Relaxed point defects in Nd3S2Br5 (Pnma)

Each is one defect in a periodic cell, named by the atoms that it adds and removes. Nearby atoms may have rearranged, and its site needn't be the most stable one. Unless it was free, the lattice is the bulk crystal's, which may come from another functional.

W in place of one Nd atom (Br40Nd23S16W, charge -2, atomic moments summing to 1 μB), relaxed in HSE06:
80
Lattice="-7.2172 0 6.8323 -7.2172 0 -6.8323 0 -22.4695 0" pbc="T T T"
Nd -6.883 -17.016 -6.243
Br -7.054 -8.61 -5.841
Br -6.996 -2.791 -5.834
S -8.423 -15.159 -4.659
Br -8.508 -22.11 -4.637
S -8.435 -18.578 -4.599
Br -8.498 -11.698 -4.559
Br -8.463 -5.732 -4.401
Nd -6.355 -13.561 -3.76
W -6.227 -18.719 -3.611
Nd -8.094 -8.907 -3.075
Nd -11.151 -5.591 -3.059
Nd -3.941 -5.64 -3.05
Nd -8.04 -2.221 -3.115
Br -4.02 -19.64 -2.358
Br -10.992 -13.837 -2.369
Br -11.035 -19.745 -2.302
Br -5.999 -16.582 -2.29
Br -3.793 -13.752 -2.346
Br -5.93 -10.72 -2.296
Br -5.913 -0.512 -2.202
S -6.013 -7.325 -2.088
S -6.011 -3.947 -2.122
S -9.62 -7.29 -1.383
S -2.4 -7.308 -1.363
S -9.585 -3.885 -1.422
S -2.4 -3.929 -1.38
Br -7.435 -19.505 -1.251
Br -9.531 -10.712 -1.151
Br -2.364 -0.456 -1.245
Br -9.473 -0.446 -1.236
Br -2.294 -10.71 -1.139
Br -7.388 -13.78 -0.971
Br -2.354 -16.682 -0.89
Br -9.606 -16.659 -0.844
Nd -4.498 -2.316 -0.451
Nd -11.678 -8.89 -0.386
Nd -4.466 -8.921 -0.381
Nd -7.546 -5.607 -0.442
Nd -11.631 -2.248 -0.417
Nd -9.968 -20.232 0.41
Nd -9.976 -13.685 0.424
Nd -2.733 -13.671 0.375
Nd -2.686 -20.186 0.525
Nd -6.925 -16.898 0.553
Br -12.044 -5.752 0.896
Br -4.848 -5.711 0.896
Br -12.002 -22.216 1.046
Br -7.056 -8.606 1.003
Br -7.028 -2.77 1.037
Br -4.916 -22.025 1.127
Br -12.074 -11.728 1.124
Br -4.853 -11.738 1.124
S -12.031 -18.74 1.282
S -4.782 -18.577 1.412
S -12.071 -15.191 1.421
S -4.831 -15.183 1.395
S -8.414 -18.651 2.121
Br -8.456 -22.091 2.249
S -8.449 -15.196 2.164
Br -8.485 -11.715 2.281
Br -10.625 -2.82 2.333
Br -3.431 -2.768 2.31
Br -10.669 -8.602 2.392
Br -3.468 -8.59 2.381
Br -8.45 -5.716 2.451
Nd -10.679 -17.081 3.006
Nd -6.335 -20.174 3.059
Nd -3.28 -16.838 3.097
Nd -6.382 -13.616 3.088
Nd -8.078 -8.912 3.772
Nd -8.086 -2.331 3.781
Br -5.96 -16.782 4.411
Br -5.907 -10.718 4.537
Br -5.934 -0.474 4.515
S -6.005 -7.3 4.733
S -5.996 -3.901 4.744
Br -7.494 -19.776 5.765
Br -7.369 -13.795 5.84
Nd -7.532 -5.617 6.408

W in place of one Nd atom (Br40Nd23S16W, charge -3, atomic moments summing to 1.8 μB), loosely relaxed in HSE06:
80
Lattice="-7.2172 0 6.8323 -7.2172 0 -6.8323 0 -22.4695 0" pbc="T T T"
Nd -6.863 -17.079 -6.21
Br -7.055 -8.61 -5.839
Br -6.993 -2.808 -5.838
Br -8.549 -22.161 -4.652
S -8.422 -15.178 -4.65
S -8.481 -18.615 -4.597
Br -8.475 -11.712 -4.541
Br -8.468 -5.74 -4.407
Nd -6.343 -13.629 -3.738
W -6.258 -18.698 -3.643
Nd -8.094 -8.922 -3.075
Nd -11.153 -5.588 -3.054
Nd -8.048 -2.196 -3.124
Nd -3.945 -5.635 -3.046
Br -10.996 -13.813 -2.359
Br -11.054 -19.758 -2.305
Br -4.027 -19.646 -2.34
Br -3.765 -13.664 -2.349
Br -5.918 -10.701 -2.291
Br -5.926 -16.477 -2.208
Br -5.91 -0.499 -2.223
S -6.018 -7.32 -2.091
S -6.014 -3.941 -2.126
S -9.619 -7.288 -1.385
S -2.402 -7.3 -1.365
S -9.579 -3.886 -1.43
S -2.403 -3.927 -1.379
Br -2.358 -0.475 -1.251
Br -7.461 -19.505 -1.247
Br -9.456 -0.455 -1.237
Br -9.533 -10.69 -1.148
Br -2.278 -10.681 -1.123
Br -7.42 -13.7 -0.958
Br -2.337 -16.652 -0.899
Br -9.598 -16.643 -0.846
Nd -4.505 -2.299 -0.456
Nd -11.681 -8.893 -0.381
Nd -4.468 -8.924 -0.383
Nd -7.546 -5.602 -0.449
Nd -11.626 -2.234 -0.426
Nd -9.978 -20.183 0.441
Nd -9.986 -13.699 0.445
Nd -2.721 -13.712 0.373
Nd -2.692 -20.169 0.511
Nd -6.917 -16.898 0.537
Br -12.047 -5.766 0.9
Br -4.853 -5.722 0.9
Br -12.002 -22.244 1.042
Br -7.057 -8.607 1.002
Br -7.032 -2.779 1.035
Br -4.93 -22.036 1.112
Br -12.075 -11.719 1.135
Br -4.832 -11.736 1.122
S -12.057 -18.827 1.285
S -4.791 -18.576 1.392
S -12.066 -15.197 1.4
S -4.826 -15.186 1.396
S -8.393 -18.636 2.134
S -8.438 -15.191 2.162
Br -8.465 -22.107 2.268
Br -8.472 -11.696 2.297
Br -10.622 -2.841 2.328
Br -3.44 -2.79 2.309
Br -10.67 -8.6 2.397
Br -3.468 -8.593 2.381
Br -8.454 -5.726 2.446
Nd -6.341 -20.161 3.04
Nd -10.687 -17.136 2.971
Nd -3.272 -16.867 3.087
Nd -6.379 -13.637 3.086
Nd -8.078 -8.916 3.775
Nd -8.091 -2.319 3.78
Br -5.941 -16.766 4.416
Br -5.891 -10.695 4.535
Br -5.928 -0.486 4.505
S -6.007 -7.296 4.735
S -6.003 -3.903 4.739
Br -7.501 -19.79 5.746
Br -7.372 -13.749 5.825
Nd -7.533 -5.612 6.404

Mo in place of one Nd atom (Br40MoNd23S16, charge +3), loosely relaxed in r2SCAN+rVV10:
80
Lattice="-7.2172 0 6.8323 -7.2172 0 -6.8323 0 -22.4695 0" pbc="T T T"
Br -7.094 -8.622 -5.859
Br -7.095 -2.62 -5.845
S -8.249 -18.439 -4.672
S -8.251 -15.269 -4.668
Br -8.705 -21.973 -4.563
Mo -6.558 -16.851 -4.584
Br -8.708 -11.729 -4.577
Br -8.427 -5.625 -4.328
Nd -6.394 -20.503 -3.761
Nd -6.397 -13.196 -3.777
Nd -8.099 -8.797 -3.092
Nd -11.176 -5.615 -3.061
Nd -3.94 -5.618 -3.074
Nd -8.1 -2.423 -3.079
Br -3.79 -13.89 -2.557
Br -3.787 -19.809 -2.543
Br -10.933 -19.693 -2.39
Br -10.917 -14.002 -2.401
Br -5.923 -10.706 -2.355
Br -5.85 -16.852 -2.268
Br -5.92 -0.524 -2.34
S -6.003 -7.302 -2.105
S -6.006 -3.931 -2.107
S -2.383 -7.314 -1.361
S -2.382 -3.924 -1.361
S -9.62 -7.293 -1.333
S -9.621 -3.937 -1.33
Br -9.502 -10.789 -1.173
Br -2.348 -10.784 -1.21
Br -2.344 -0.455 -1.199
Br -9.513 -0.437 -1.167
Br -7.315 -13.954 -1.059
Br -7.325 -19.747 -1.048
Br -2.318 -16.838 -0.792
Br -9.646 -16.85 -0.728
Nd -11.685 -8.863 -0.397
Nd -4.449 -8.841 -0.354
Nd -7.528 -5.616 -0.365
Nd -11.69 -2.369 -0.391
Nd -4.448 -2.402 -0.348
Nd -2.738 -20.22 0.189
Nd -2.742 -13.491 0.177
Nd -9.865 -20.248 0.302
Nd -9.85 -13.445 0.29
Nd -6.885 -16.853 0.764
Br -12.045 -5.619 0.884
Br -4.783 -5.61 0.874
Br -4.952 -22.024 1.001
Br -12.15 -21.944 1.005
Br -12.136 -11.758 1
Br -4.955 -11.687 0.993
Br -7.083 -8.536 0.968
Br -7.087 -2.691 0.967
S -4.736 -18.619 1.32
S -4.736 -15.089 1.316
S -12.27 -18.423 1.513
S -12.275 -15.285 1.504
S -8.477 -18.662 2.149
S -8.478 -15.037 2.141
Br -8.524 -22.048 2.237
Br -8.512 -11.655 2.234
Br -10.707 -8.584 2.379
Br -3.504 -8.557 2.418
Br -3.5 -2.677 2.424
Br -10.712 -2.649 2.384
Br -8.429 -5.613 2.503
Nd -6.312 -20.267 3.077
Nd -3.437 -16.852 3.121
Nd -6.307 -13.447 3.082
Nd -10.247 -16.848 3.253
Nd -8.078 -8.876 3.729
Nd -8.081 -2.362 3.729
Br -6.175 -16.833 4.021
Br -5.861 -10.757 4.465
Br -5.868 -0.478 4.468
S -6.018 -7.309 4.723
S -6.02 -3.924 4.727
Br -7.343 -19.814 5.811
Br -7.332 -13.876 5.823
Nd -7.543 -5.619 6.441

Mo in place of one Nd atom (Br40MoNd23S16, charge +1, atomic moments summing to 1.8 μB), relaxed in r2SCAN+rVV10:
80
Lattice="-7.2172 0 6.8323 -7.2172 0 -6.8323 0 -22.4695 0" pbc="T T T"
Nd -7.009 -16.721 -6.543
Br -7.064 -8.587 -5.799
Br -6.966 -2.633 -5.771
S -8.569 -18.405 -4.755
S -8.532 -15.083 -4.799
Br -7.801 -21.463 -4.518
Br -8.595 -11.642 -4.535
Br -8.345 -5.593 -4.282
Nd -6.413 -13.477 -3.829
Mo -6.687 -19.323 -3.747
Nd -8.053 -8.935 -3.023
Nd -3.851 -5.682 -3.013
Nd -11.072 -5.601 -2.979
Nd -7.863 -2.444 -2.968
Br -4.092 -19.883 -2.571
Br -6.152 -16.886 -2.616
Br -11.018 -19.64 -2.375
Br -3.854 -14.041 -2.388
Br -11.05 -13.86 -2.446
Br -5.907 -10.851 -2.289
S -5.948 -7.381 -2.069
S -5.884 -4.044 -1.99
Br -5.819 -0.581 -2.041
Br -9.458 -0.37 -1.404
S -9.561 -7.35 -1.293
S -2.335 -7.339 -1.263
S -2.302 -3.929 -1.301
Br -7.376 -19.692 -1.222
Br -2.318 -10.83 -1.177
S -9.486 -3.941 -1.246
Br -7.415 -13.953 -1.057
Br -9.536 -10.819 -1.118
Br -2.538 -17.017 -0.958
Br -2.221 -0.39 -1.02
Br -9.756 -16.747 -0.868
Nd -11.554 -2.281 -0.379
Nd -11.664 -8.894 -0.328
Nd -4.42 -8.934 -0.348
Nd -7.459 -5.707 -0.309
Nd -4.387 -2.408 -0.273
Nd -2.836 -20.064 0.163
Nd -10 -20.361 0.311
Nd -10.014 -13.557 0.34
Nd -6.996 -16.827 0.391
Nd -2.85 -13.427 0.366
Br -11.965 -5.721 0.936
Br -7.037 -8.614 1
Br -4.722 -5.613 0.972
Br -12.197 -11.712 1.08
Br -4.996 -11.625 1.149
Br -6.991 -2.769 1.119
Br -11.922 -22.206 1.152
Br -4.699 -21.987 1.301
S -4.885 -18.504 1.316
S -12.115 -15.181 1.313
S -4.926 -15.088 1.279
S -12.377 -18.691 1.419
S -8.531 -18.639 1.988
S -8.513 -15.167 2.102
Br -8.422 -22.099 2.165
Br -8.613 -11.698 2.281
Br -3.434 -8.545 2.434
Br -10.567 -2.806 2.408
Br -10.684 -8.642 2.468
Br -3.317 -2.619 2.503
Br -8.341 -5.78 2.568
Nd -6.361 -20.182 3.018
Nd -10.554 -16.898 2.974
Nd -6.446 -13.493 3.036
Nd -3.435 -16.684 3.057
Nd -8.042 -8.858 3.778
Nd -8.017 -2.302 3.853
Br -6.15 -16.769 4.261
Br -5.946 -10.791 4.56
Br -5.896 -0.387 4.568
S -5.945 -7.314 4.765
S -5.931 -3.895 4.789
Br -7.4 -19.709 5.763
Br -7.483 -13.918 5.798
Nd -7.462 -5.618 6.491

Mo in place of one Nd atom (Br40MoNd23S16, charge -1, atomic moments summing to 3.4 μB), loosely relaxed in r2SCAN+rVV10:
80
Lattice="-7.2172 0 6.8323 -7.2172 0 -6.8323 0 -22.4695 0" pbc="T T T"
Br -7.037 -2.679 -5.945
Br -7.1 -8.555 -5.71
Mo -6.721 -16.835 -5.42
Br -8.55 -22.041 -4.791
S -8.427 -18.544 -4.726
S -8.431 -15.155 -4.618
Br -8.52 -11.698 -4.36
Br -8.437 -5.519 -4.352
Nd -6.397 -20.227 -3.94
Nd -6.336 -13.607 -3.641
Nd -8.117 -2.371 -3.197
Nd -11.162 -5.651 -3.045
Nd -3.943 -5.659 -3.045
Nd -8.075 -9 -2.923
Br -11.007 -19.786 -2.531
Br -3.807 -19.84 -2.541
Br -5.924 -0.486 -2.528
Br -5.972 -16.729 -2.358
Br -10.913 -13.897 -2.301
Br -3.712 -13.887 -2.291
S -6.002 -3.92 -2.16
Br -5.889 -10.804 -2.116
S -6.019 -7.337 -2.054
S -9.632 -3.907 -1.392
S -2.413 -3.914 -1.4
Br -9.512 -0.425 -1.377
Br -2.271 -0.444 -1.383
S -9.613 -7.31 -1.291
S -2.391 -7.32 -1.302
Br -7.367 -19.825 -1.146
Br -2.285 -10.751 -0.951
Br -2.327 -16.997 -0.921
Br -9.62 -16.946 -0.902
Br -7.418 -13.866 -0.879
Br -9.526 -10.758 -0.937
Nd -11.675 -2.228 -0.535
Nd -4.444 -2.22 -0.532
Nd -7.538 -5.582 -0.41
Nd -11.714 -8.867 -0.265
Nd -4.482 -8.882 -0.253
Nd -9.99 -20.015 0.231
Nd -2.669 -19.964 0.173
Nd -6.91 -16.803 0.482
Nd -10.032 -13.53 0.499
Nd -2.701 -13.532 0.46
Br -12.132 -21.998 0.892
Br -4.861 -21.969 0.863
Br -12.042 -5.724 0.899
Br -4.82 -5.726 0.897
Br -7.028 -2.681 0.881
Br -7.099 -8.551 1.108
S -4.835 -18.551 1.244
S -12.088 -18.524 1.291
S -4.796 -15.112 1.32
Br -4.89 -11.667 1.288
Br -12.16 -11.647 1.305
S -12.057 -15.16 1.414
Br -8.534 -22.055 2.032
S -8.457 -18.576 2.059
S -8.486 -15.141 2.159
Br -10.725 -2.691 2.255
Br -3.501 -2.705 2.254
Br -8.498 -11.71 2.451
Br -10.652 -8.559 2.489
Br -3.435 -8.543 2.497
Br -8.441 -5.515 2.47
Nd -6.374 -20.214 2.891
Nd -3.362 -16.865 3.036
Nd -10.489 -16.898 3.126
Nd -6.334 -13.677 3.204
Nd -8.113 -2.37 3.625
Nd -8.064 -9.01 3.891
Br -6.026 -16.714 4.227
Br -5.878 -0.513 4.259
Br -5.853 -10.778 4.685
S -6.009 -3.925 4.677
S -6.025 -7.325 4.773
Br -7.321 -19.918 5.62
Br -7.388 -13.803 5.911
Nd -7.548 -5.586 6.425

Mo in place of one Nd atom (Br40MoNd23S16, charge -3), relaxed in r2SCAN+rVV10:
80
Lattice="-7.2172 0 6.8323 -7.2172 0 -6.8323 0 -22.4695 0" pbc="T T T"
Br -7.047 -2.692 -5.887
Br -7.074 -8.532 -5.758
Mo -6.557 -16.902 -4.819
Br -8.55 -22.053 -4.682
S -8.453 -18.516 -4.721
S -8.432 -15.222 -4.692
Br -8.465 -11.708 -4.446
Br -8.444 -5.561 -4.357
Nd -6.389 -20.087 -3.97
Nd -6.341 -13.783 -3.732
Nd -8.102 -2.278 -3.129
Nd -8.067 -9.016 -2.971
Nd -11.158 -5.639 -3.036
Nd -3.945 -5.627 -3.038
Br -10.999 -19.802 -2.506
Br -3.848 -19.807 -2.465
Br -10.938 -13.844 -2.427
Br -5.92 -0.455 -2.386
Br -6.009 -16.603 -2.278
Br -3.703 -13.83 -2.337
Br -5.859 -10.757 -2.185
S -6.017 -7.316 -2.076
S -6.009 -3.902 -2.126
S -9.625 -3.902 -1.375
S -2.413 -3.906 -1.364
S -9.616 -7.315 -1.314
S -2.397 -7.317 -1.333
Br -9.498 -0.443 -1.251
Br -2.265 -0.446 -1.267
Br -7.429 -19.738 -1.118
Br -9.513 -10.76 -1.042
Br -2.246 -10.742 -1.008
Br -2.337 -16.95 -0.924
Br -9.616 -16.83 -0.947
Br -7.467 -13.777 -0.885
Nd -11.678 -2.24 -0.461
Nd -4.46 -2.208 -0.468
Nd -7.543 -5.594 -0.415
Nd -11.698 -8.945 -0.329
Nd -4.475 -8.93 -0.316
Nd -10.087 -19.941 0.314
Nd -2.67 -19.892 0.253
Nd -10.131 -13.714 0.444
Nd -2.658 -13.644 0.418
Nd -6.98 -16.825 0.522
Br -12.043 -5.657 0.9
Br -4.827 -5.69 0.904
Br -7.036 -2.69 0.949
Br -12.118 -22.044 0.989
Br -4.854 -21.976 0.974
Br -7.084 -8.536 1.058
S -12.113 -18.485 1.201
S -4.874 -18.545 1.242
S -4.83 -15.131 1.243
Br -12.137 -11.663 1.213
Br -4.843 -11.672 1.199
S -12.121 -15.248 1.287
S -8.489 -18.579 2.118
Br -8.526 -22.067 2.164
S -8.53 -15.161 2.177
Br -10.711 -2.692 2.335
Br -3.483 -2.711 2.314
Br -8.51 -11.675 2.372
Br -10.661 -8.53 2.431
Br -3.426 -8.539 2.445
Br -8.449 -5.546 2.467
Nd -6.384 -20.142 2.946
Nd -3.339 -16.846 2.986
Nd -10.646 -16.911 3.076
Nd -6.372 -13.683 3.083
Nd -8.103 -2.304 3.704
Nd -8.079 -9.018 3.834
Br -6.021 -16.745 4.187
Br -5.855 -0.507 4.368
Br -5.846 -10.757 4.581
S -6.011 -3.92 4.707
S -6.021 -7.329 4.756
Br -7.336 -19.931 5.671
Br -7.37 -13.777 5.803
Nd -7.548 -5.605 6.423

Mo in place of one Nd atom (Br40MoNd23S16, charge -2, atomic moments summing to 2.6 μB), loosely relaxed in r2SCAN+rVV10:
80
Lattice="-7.2172 0 6.8323 -7.2172 0 -6.8323 0 -22.4695 0" pbc="T T T"
Br -7.037 -2.688 -5.948
Br -7.093 -8.543 -5.737
Mo -6.623 -16.85 -5.043
Br -8.552 -22.052 -4.8
S -8.455 -18.528 -4.687
S -8.46 -15.175 -4.606
Br -8.519 -11.685 -4.416
Br -8.441 -5.526 -4.369
Nd -6.417 -20.177 -3.979
Nd -6.366 -13.649 -3.733
Nd -8.116 -2.345 -3.198
Nd -11.162 -5.652 -3.058
Nd -3.944 -5.653 -3.056
Nd -8.074 -9.011 -2.945
Br -3.825 -19.851 -2.51
Br -11.017 -19.793 -2.498
Br -5.929 -0.481 -2.512
Br -10.913 -13.874 -2.312
Br -3.741 -13.873 -2.293
Br -5.921 -16.751 -2.248
S -6.005 -3.916 -2.166
Br -5.888 -10.79 -2.142
S -6.019 -7.332 -2.073
S -9.632 -3.91 -1.405
S -2.417 -3.914 -1.405
Br -2.262 -0.45 -1.377
Br -9.51 -0.437 -1.374
S -9.615 -7.313 -1.311
S -2.396 -7.322 -1.321
Br -7.4 -19.834 -1.141
Br -9.517 -10.763 -0.976
Br -2.279 -10.757 -0.984
Br -2.318 -16.975 -0.919
Br -9.602 -16.921 -0.91
Br -7.433 -13.865 -0.912
Nd -11.672 -2.229 -0.535
Nd -4.449 -2.204 -0.541
Nd -7.54 -5.586 -0.428
Nd -11.706 -8.892 -0.29
Nd -4.485 -8.905 -0.282
Nd -2.663 -19.9 0.201
Nd -10.018 -19.968 0.29
Nd -2.694 -13.593 0.448
Nd -6.937 -16.806 0.531
Nd -10.046 -13.592 0.507
Br -12.117 -22.022 0.902
Br -4.849 -21.963 0.875
Br -12.042 -5.711 0.884
Br -4.825 -5.719 0.885
Br -7.029 -2.685 0.88
Br -7.096 -8.547 1.087
Br -4.877 -11.68 1.249
S -4.856 -18.55 1.26
S -12.076 -18.514 1.293
S -4.817 -15.118 1.316
Br -12.137 -11.63 1.267
S -12.043 -15.177 1.4
Br -8.525 -22.069 2.043
S -8.447 -18.581 2.115
S -8.481 -15.137 2.196
Br -3.496 -2.707 2.244
Br -10.722 -2.698 2.258
Br -8.492 -11.702 2.419
Br -10.649 -8.545 2.464
Br -3.431 -8.541 2.468
Br -8.443 -5.519 2.454
Nd -6.371 -20.21 2.909
Nd -3.368 -16.858 3.04
Nd -10.531 -16.9 3.103
Nd -6.333 -13.679 3.197
Nd -8.114 -2.357 3.629
Nd -8.07 -9.02 3.871
Br -6.017 -16.711 4.251
Br -5.873 -0.519 4.267
Br -5.845 -10.769 4.641
S -6.01 -3.926 4.669
S -6.024 -7.329 4.756
Br -7.315 -19.919 5.644
Br -7.372 -13.783 5.913
Nd -7.55 -5.594 6.409

Mo in place of one Nd atom (Br40MoNd23S16, atomic moments summing to 2.6 μB), relaxed in r2SCAN+rVV10:
80
Lattice="-7.2172 0 6.8323 -7.2172 0 -6.8323 0 -22.4695 0" pbc="T T T"
Nd -6.985 -16.77 -6.532
Br -7.063 -8.586 -5.81
Br -6.968 -2.683 -5.763
S -8.519 -18.381 -4.762
S -8.515 -15.07 -4.791
Br -7.895 -21.517 -4.548
Br -8.582 -11.625 -4.543
Br -8.357 -5.639 -4.288
Nd -6.41 -13.488 -3.828
Mo -6.601 -19.35 -3.657
Nd -8.059 -8.925 -3.03
Nd -3.862 -5.665 -3.006
Nd -11.078 -5.591 -2.979
Nd -7.883 -2.346 -2.974
Br -6.12 -16.901 -2.571
Br -4.089 -19.874 -2.523
Br -11.03 -13.842 -2.465
Br -11.036 -19.658 -2.389
Br -3.847 -14.017 -2.384
Br -5.906 -10.825 -2.289
S -5.952 -7.363 -2.066
Br -5.827 -0.532 -2.052
S -5.907 -4.005 -2.012
Br -9.487 -0.368 -1.37
S -9.565 -7.336 -1.292
S -2.341 -7.335 -1.268
S -9.486 -3.919 -1.269
S -2.313 -3.927 -1.301
Br -2.317 -10.817 -1.172
Br -7.52 -19.702 -1.144
Br -7.408 -13.942 -1.059
Br -9.521 -10.799 -1.117
Br -2.509 -17.012 -0.977
Br -2.214 -0.41 -1.035
Br -9.757 -16.722 -0.877
Nd -11.562 -2.257 -0.378
Nd -11.665 -8.905 -0.336
Nd -4.426 -8.941 -0.349
Nd -7.466 -5.678 -0.325
Nd -4.396 -2.367 -0.294
Nd -2.735 -20.065 0.283
Nd -10.013 -13.587 0.332
Nd -10.084 -20.268 0.361
Nd -7.001 -16.874 0.395
Nd -2.839 -13.459 0.367
Br -11.968 -5.736 0.936
Br -7.04 -8.607 1.002
Br -4.736 -5.621 0.968
Br -12.177 -11.699 1.082
Br -4.986 -11.638 1.147
Br -6.988 -2.769 1.117
Br -11.957 -22.222 1.164
Br -4.695 -22.015 1.282
S -12.302 -18.647 1.343
S -4.877 -18.528 1.301
S -12.114 -15.157 1.321
S -4.91 -15.116 1.26
S -8.523 -18.634 2.039
S -8.518 -15.181 2.089
Br -8.455 -22.1 2.179
Br -8.592 -11.71 2.281
Br -3.447 -8.549 2.436
Br -10.57 -2.822 2.405
Br -10.68 -8.637 2.465
Br -3.318 -2.652 2.479
Br -8.353 -5.778 2.558
Nd -6.36 -20.192 2.993
Nd -10.582 -16.94 2.96
Nd -3.397 -16.735 3.031
Nd -6.44 -13.556 3.03
Nd -8.043 -8.875 3.782
Nd -8.028 -2.282 3.852
Br -6.124 -16.738 4.251
Br -5.936 -10.785 4.555
Br -5.885 -0.403 4.554
S -5.95 -7.309 4.761
S -5.938 -3.891 4.788
Br -7.397 -19.728 5.716
Br -7.478 -13.902 5.793
Nd -7.466 -5.614 6.487

Mo in place of one Nd atom (Br40MoNd23S16, charge +2, atomic moments summing to 0.9 μB), loosely relaxed in r2SCAN+rVV10:
80
Lattice="-7.2172 0 6.8323 -7.2172 0 -6.8323 0 -22.4695 0" pbc="T T T"
Br -7.088 -8.609 -5.85
Br -7.089 -2.632 -5.839
S -8.27 -18.453 -4.677
S -8.271 -15.254 -4.676
Br -8.677 -21.987 -4.569
Br -8.68 -11.716 -4.579
Mo -6.566 -16.851 -4.527
Br -8.428 -5.624 -4.336
Nd -6.392 -20.443 -3.767
Nd -6.395 -13.256 -3.778
Nd -8.102 -8.829 -3.083
Nd -11.174 -5.615 -3.06
Nd -3.944 -5.618 -3.066
Nd -8.101 -2.394 -3.072
Br -3.788 -19.809 -2.504
Br -3.788 -13.886 -2.518
Br -10.942 -19.696 -2.396
Br -10.928 -14 -2.406
Br -5.917 -10.715 -2.359
Br -5.914 -0.514 -2.346
Br -5.859 -16.85 -2.214
S -6.008 -7.309 -2.104
S -6.01 -3.925 -2.106
S -2.391 -7.318 -1.358
S -2.39 -3.92 -1.357
S -9.623 -7.302 -1.335
S -9.624 -3.929 -1.333
Br -9.513 -10.801 -1.168
Br -2.325 -10.788 -1.201
Br -2.324 -0.451 -1.191
Br -9.521 -0.427 -1.163
Br -7.346 -19.781 -1.032
Br -7.341 -13.919 -1.04
Br -9.585 -16.85 -0.792
Br -2.318 -16.84 -0.808
Nd -11.687 -8.884 -0.4
Nd -4.453 -8.873 -0.369
Nd -7.532 -5.616 -0.376
Nd -11.69 -2.351 -0.394
Nd -4.453 -2.371 -0.363
Nd -2.708 -20.18 0.217
Nd -2.708 -13.533 0.206
Nd -9.91 -20.198 0.318
Nd -9.902 -13.498 0.31
Nd -6.897 -16.853 0.77
Br -12.048 -5.618 0.889
Br -4.795 -5.61 0.879
Br -12.151 -21.957 1.017
Br -4.925 -22.014 1.005
Br -12.142 -11.744 1.013
Br -4.926 -11.697 0.996
Br -7.076 -8.542 0.976
Br -7.08 -2.684 0.976
S -4.747 -18.616 1.304
S -4.747 -15.091 1.298
S -12.244 -18.427 1.526
S -12.248 -15.278 1.522
S -8.489 -15.046 2.146
Br -8.529 -22.039 2.227
S -8.489 -18.654 2.153
Br -8.519 -11.664 2.222
Br -10.703 -8.579 2.376
Br -3.493 -8.552 2.401
Br -10.708 -2.653 2.381
Br -3.489 -2.682 2.407
Br -8.436 -5.613 2.492
Nd -6.318 -20.247 3.061
Nd -3.404 -16.851 3.085
Nd -6.314 -13.465 3.063
Nd -10.3 -16.848 3.226
Nd -8.083 -8.891 3.737
Nd -8.085 -2.347 3.737
Br -6.161 -16.837 4.01
Br -5.856 -10.758 4.448
Br -5.862 -0.476 4.454
S -6.018 -7.314 4.724
S -6.02 -3.919 4.728
Br -7.339 -19.816 5.781
Br -7.329 -13.874 5.788
Nd -7.546 -5.619 6.436

Mo in place of one Nd atom (Br40MoNd23S16, charge +3), loosely relaxed in HSE06:
80
Lattice="-7.2172 0 6.8323 -7.2172 0 -6.8323 0 -22.4695 0" pbc="T T T"
Br -6.927 -2.532 -5.768
Br -7.062 -8.624 -5.749
S -8.541 -15.246 -4.771
S -8.419 -18.059 -4.495
Br -8.609 -11.829 -4.519
Br -7.373 -21.186 -4.32
Br -8.359 -5.553 -4.29
Mo -6.646 -18.982 -3.787
Nd -6.378 -13.522 -3.799
Nd -8.049 -8.946 -2.993
Nd -3.867 -5.715 -3.011
Nd -11.089 -5.618 -2.975
Nd -7.867 -2.62 -2.988
Br -4.116 -19.93 -2.812
Br -5.947 -16.808 -2.514
Br -10.979 -19.642 -2.396
Br -11.169 -13.955 -2.366
Br -3.811 -14.047 -2.399
Br -5.959 -10.903 -2.294
S -5.966 -7.409 -2.037
S -5.889 -4.124 -1.956
Br -5.873 -0.717 -2.01
Br -9.418 -0.414 -1.513
Br -7.211 -19.579 -1.294
S -9.568 -7.359 -1.315
S -2.341 -7.336 -1.266
S -2.309 -3.937 -1.343
S -9.525 -3.976 -1.246
Br -7.45 -14.004 -1.072
Br -2.359 -10.852 -1.13
Br -9.629 -10.848 -1.132
Br -2.33 -0.379 -1.036
Br -2.577 -17.074 -0.948
Br -9.692 -16.803 -0.888
Nd -11.549 -2.287 -0.413
Nd -4.414 -8.892 -0.331
Nd -11.67 -8.832 -0.295
Nd -7.479 -5.741 -0.288
Nd -4.405 -2.504 -0.271
Nd -3.151 -20.115 -0.184
Nd -9.756 -20.494 0.156
Nd -14.23 -16.658 0.186
Nd -10.012 -13.516 0.347
Nd -6.978 -16.794 0.449
Nd -2.871 -13.431 0.367
Br -11.855 -22.047 0.987
Br -7.015 -8.611 1.037
Br -12.007 -5.749 0.952
Br -4.741 -5.638 0.987
Br -12.218 -11.811 1.112
Br -4.974 -11.63 1.145
Br -6.994 -2.787 1.119
Br -4.733 -21.924 1.332
S -12.088 -15.279 1.319
S -4.955 -15.048 1.344
S -12.439 -18.596 1.427
S -4.859 -18.497 1.354
S -8.513 -18.658 1.925
Br -8.354 -22.072 2.141
S -8.471 -15.107 2.092
Br -8.648 -11.684 2.244
Br -3.395 -8.558 2.432
Br -10.569 -2.757 2.362
Br -10.679 -8.646 2.479
Br -3.328 -2.615 2.482
Br -8.371 -5.773 2.578
Nd -10.387 -16.81 2.964
Nd -6.453 -13.341 3.006
Nd -6.359 -20.17 3.087
Nd -3.615 -16.643 3.151
Nd -8.051 -8.815 3.796
Nd -8.015 -2.369 3.822
Br -6.285 -16.971 4.219
Br -6.003 -10.795 4.577
Br -5.968 -0.368 4.572
S -5.959 -7.309 4.802
S -5.926 -3.892 4.815
Br -7.511 -13.995 5.787
Br -7.539 -19.746 5.935
Nd -7.476 -5.608 6.484
